Relaxed structures: Pnma HfSi(001) on P-62m Pd2Si(10-10)

5 cells of HfSi(001) on 6 of Pd2Si(10-10), with [1-20] along [0001]; the film is strained by +4.0% and +1.1% in the plane and −1.1% along its normal. The learned potential PET-MAD placed the film on the substrate, for up to three pairs of terminations. DFT then relaxed up to 6 Å on each side of the interface, with the rest of the substrate held and the rest of the film rigid, and the same atoms of each slab alone.

The interface (Hf50Pd108Si104), relaxed in r2SCAN+rVV10:
262
Lattice="-10.4752 0 0 -3.4917 -12.9312 0 0 0 43.2" pbc="T T F"
Pd -12.226 -8.858 7.356
Pd -8.734 -8.858 7.356
Pd -5.242 -8.858 7.356
Pd -8.734 -2.393 7.356
Pd -5.242 -2.393 7.356
Pd -1.75 -2.393 7.356
Si -12.22 -6.483 7.775
Si -8.729 -6.483 7.775
Si -5.237 -6.483 7.775
Si -8.729 -0.017 7.775
Si -5.237 -0.017 7.775
Si -1.745 -0.017 7.775
Pd -10.476 -11.137 8.025
Pd -6.984 -11.137 8.025
Pd -3.492 -11.137 8.025
Pd -10.476 -4.671 8.025
Pd -6.984 -4.671 8.025
Pd -3.492 -4.671 8.025
Pd -10.476 -7.653 9.19
Pd -6.984 -7.653 9.19
Pd -3.493 -7.653 9.19
Pd -10.476 -1.187 9.19
Pd -6.984 -1.187 9.19
Pd -3.493 -1.187 9.19
Si -12.215 -9.686 9.492
Si -8.723 -9.686 9.492
Si -5.232 -9.686 9.492
Si -8.723 -3.221 9.492
Si -5.232 -3.221 9.492
Si -1.74 -3.221 9.492
Pd -12.222 -12.031 10.01
Pd -8.73 -12.031 10.01
Pd -5.239 -12.031 10.01
Pd -8.73 -5.565 10.01
Pd -5.239 -5.565 10.01
Pd -1.747 -5.565 10.01
Pd -12.221 -8.18 11.379
Pd -8.729 -8.18 11.379
Pd -5.237 -8.18 11.379
Si -10.475 -6.472 11.437
Si -6.984 -6.472 11.437
Si -3.492 -6.472 11.437
Pd -8.729 -1.714 11.379
Pd -5.237 -1.714 11.379
Pd -1.746 -1.714 11.379
Si -10.475 -0.007 11.437
Si -6.984 -0.007 11.437
Si -3.492 -0.007 11.437
Pd -10.476 -10.35 11.461
Pd -6.984 -10.35 11.461
Pd -3.492 -10.35 11.461
Pd -10.475 -3.885 11.461
Pd -6.984 -3.885 11.461
Pd -3.492 -3.885 11.461
Pd -12.221 -12.075 12.886
Pd -8.729 -12.075 12.886
Pd -5.238 -12.075 12.886
Pd -8.729 -5.609 12.886
Pd -5.238 -5.609 12.886
Pd -1.746 -5.609 12.886
Si -12.221 -9.698 13.27
Si -8.729 -9.698 13.27
Si -5.238 -9.698 13.27
Si -8.729 -3.233 13.27
Si -5.238 -3.233 13.27
Si -1.746 -3.233 13.27
Pd -10.475 -7.737 13.606
Pd -6.984 -7.737 13.606
Pd -3.492 -7.737 13.606
Pd -10.475 -1.272 13.606
Pd -6.983 -1.272 13.606
Pd -3.492 -1.272 13.606
Pd -10.475 -10.97 14.8
Pd -6.984 -10.97 14.8
Pd -3.492 -10.97 14.8
Pd -10.475 -4.505 14.8
Pd -6.984 -4.505 14.8
Pd -3.492 -4.505 14.8
Si -8.729 -6.466 15.136
Si -5.238 -6.466 15.136
Si -1.746 -6.466 15.136
Si -8.729 0 15.136
Si -5.238 0 15.136
Si -1.746 0 15.136
Pd -12.221 -8.842 15.52
Pd -8.729 -8.842 15.52
Pd -5.238 -8.842 15.52
Pd -8.729 -2.377 15.52
Pd -5.238 -2.377 15.52
Pd -1.746 -2.377 15.52
Pd -12.221 -11.411 17.003
Pd -8.729 -11.411 17.003
Pd -5.238 -11.411 17.003
Si -10.475 -9.698 17.003
Si -6.984 -9.698 17.003
Si -3.492 -9.698 17.003
Pd -10.475 -7.154 17.003
Pd -6.984 -7.154 17.003
Pd -3.492 -7.154 17.003
Pd -8.729 -4.945 17.003
Pd -5.238 -4.945 17.003
Pd -1.746 -4.945 17.003
Si -10.475 -3.233 17.003
Si -6.984 -3.233 17.003
Si -3.492 -3.233 17.003
Pd -10.475 -0.689 17.003
Pd -6.983 -0.689 17.003
Pd -3.492 -0.689 17.003
Pd -12.157 -8.878 18.517
Pd -8.77 -8.867 18.472
Pd -5.244 -8.826 18.459
Pd -8.757 -2.374 18.542
Pd -1.773 -2.404 18.465
Pd -5.197 -2.388 18.559
Si -12.289 -12.927 18.851
Si -8.618 -12.923 18.894
Si -12.134 -6.48 18.865
Si -8.733 -6.477 18.895
Si -5.314 -6.451 18.856
Si -1.8 -0.003 18.861
Pd -10.461 -4.683 19.134
Pd -7.051 -4.53 19.096
Pd -10.399 -11.114 19.2
Pd -6.976 -10.967 19.195
Pd -3.518 -10.949 19.195
Pd -3.486 -4.608 19.219
Pd -3.441 -7.557 20.214
Pd -7.086 -7.736 20.34
Pd -10.59 -1.108 20.291
Pd -6.919 -1.103 20.353
Pd -10.414 -7.735 20.494
Si -5.185 -9.683 20.648
Pd -3.437 -1.366 20.586
Si -1.852 -3.191 20.688
Si -12.186 -9.583 20.803
Si -8.712 -9.63 20.751
Si -8.216 -3.209 20.768
Si -5.371 -3.021 20.924
Pd -12.229 -11.962 21.078
Pd -5.295 -12.041 21.145
Pd -5.486 -5.397 21.078
Pd -8.536 -12.072 21.224
Pd -8.585 -5.58 21.204
Pd -1.675 -5.596 21.192
Pd -10.323 -3.706 21.786
Pd -5.235 -7.946 22.3
Si -3.626 -6.292 22.275
Pd -10.363 -10.224 22.447
Pd -6.93 -10.151 22.384
Pd -3.568 -10.243 22.423
Pd -3.569 -3.848 22.414
Pd -8.805 -1.548 22.431
Si -10.425 -12.704 22.474
Si -3.494 -12.618 22.62
Pd -12.201 -8.133 22.782
Pd -8.772 -7.906 22.796
Si -10.486 -6.264 22.786
Si -6.971 -6.317 22.807
Pd -1.515 -1.742 22.833
Si -3.222 -0.059 22.757
Pd -5.201 -1.574 22.942
Pd -7.09 -3.834 23.041
Hf -10.11 -3.818 24.417
Hf -8.223 -11.732 24.504
Si -10.91 -11.475 24.527
Si -7.802 -9.115 24.504
Si -5.072 -6.457 24.46
Hf -2.327 -6.122 24.51
Si -2.365 -3.508 24.464
Si -10.161 -1.112 24.512
Hf -5.12 -9.193 24.552
Hf -7.399 -1.237 24.641
Si -2.536 -8.885 25.198
Hf -10.321 -9.039 25.523
Hf -7.589 -6.555 25.535
Si -10.299 -6.296 25.538
Si -7.6 -3.783 25.54
Hf -13.336 -11.632 25.639
Si -5.585 -11.551 25.616
Hf -4.821 -3.92 25.591
Si -4.833 -1.224 25.554
Hf -2.093 -1.267 25.742
Hf -10.065 -12.258 27.025
Hf -7.264 -9.688 27.021
Si -12.146 -7.206 26.993
Hf -4.413 -7.093 26.956
Si -9.376 -4.628 27.043
Hf -1.639 -4.431 26.98
Hf -9.385 -1.895 26.994
Si -7.348 -12.399 27.083
Si -4.511 -9.814 27.091
Si -6.601 -2.079 27.082
Si -12.577 -12.361 28.145
Si -9.771 -9.778 28.126
Si -6.942 -7.209 28.119
Si -4.163 -4.625 28.12
Hf -12.507 -9.627 28.207
Hf -9.7 -7.047 28.236
Hf -6.916 -4.491 28.23
Si -1.385 -2.022 28.19
Hf -4.855 -12.236 28.271
Hf -4.131 -1.901 28.255
Hf -7.994 -11.662 29.553
Si -10.758 -11.513 29.637
Hf -5.201 -9.076 29.553
Si -7.965 -8.926 29.637
Hf -2.407 -6.49 29.553
Si -5.172 -6.34 29.637
Hf -10.089 -3.904 29.553
Si -2.378 -3.754 29.637
Hf -7.296 -1.317 29.553
Si -10.06 -1.168 29.637
Si -5.521 -11.512 30.749
Si -2.727 -8.926 30.749
Si -10.409 -6.34 30.749
Si -7.616 -3.754 30.749
Si -4.822 -1.167 30.749
Hf -13.232 -11.662 30.832
Hf -10.439 -9.075 30.832
Hf -7.646 -6.489 30.832
Hf -4.852 -3.903 30.832
Hf -2.059 -1.317 30.832
Si -7.313 -12.384 32.191
Hf -10.071 -12.236 32.151
Si -4.519 -9.797 32.191
Hf -7.277 -9.649 32.151
Si -12.201 -7.211 32.191
Hf -4.484 -7.063 32.151
Si -9.408 -4.625 32.191
Hf -1.691 -4.477 32.151
Si -6.614 -2.039 32.191
Hf -9.373 -1.891 32.151
Si -12.537 -12.399 33.356
Hf -4.819 -12.254 33.37
Si -9.743 -9.812 33.356
Hf -12.501 -9.668 33.37
Si -6.95 -7.226 33.356
Hf -9.708 -7.081 33.37
Si -4.156 -4.64 33.356
Hf -6.914 -4.495 33.37
Si -1.363 -2.054 33.356
Hf -4.121 -1.909 33.37
Hf -7.955 -11.7 34.713
Hf -5.162 -9.114 34.713
Hf -2.368 -6.527 34.713
Hf -10.05 -3.941 34.713
Hf -7.257 -1.355 34.713
Si -10.745 -11.522 34.915
Si -7.952 -8.935 34.915
Si -5.158 -6.349 34.915
Si -2.365 -3.763 34.915
Si -10.047 -1.177 34.915
Hf -13.381 -11.512 35.813
Hf -10.588 -8.926 35.813
Hf -7.795 -6.339 35.813
Hf -5.001 -3.753 35.813
Hf -2.208 -1.167 35.813
Si -5.546 -11.48 35.907
Si -2.753 -8.894 35.907
Si -10.435 -6.308 35.907
Si -7.641 -3.721 35.907
Si -4.848 -1.135 35.907
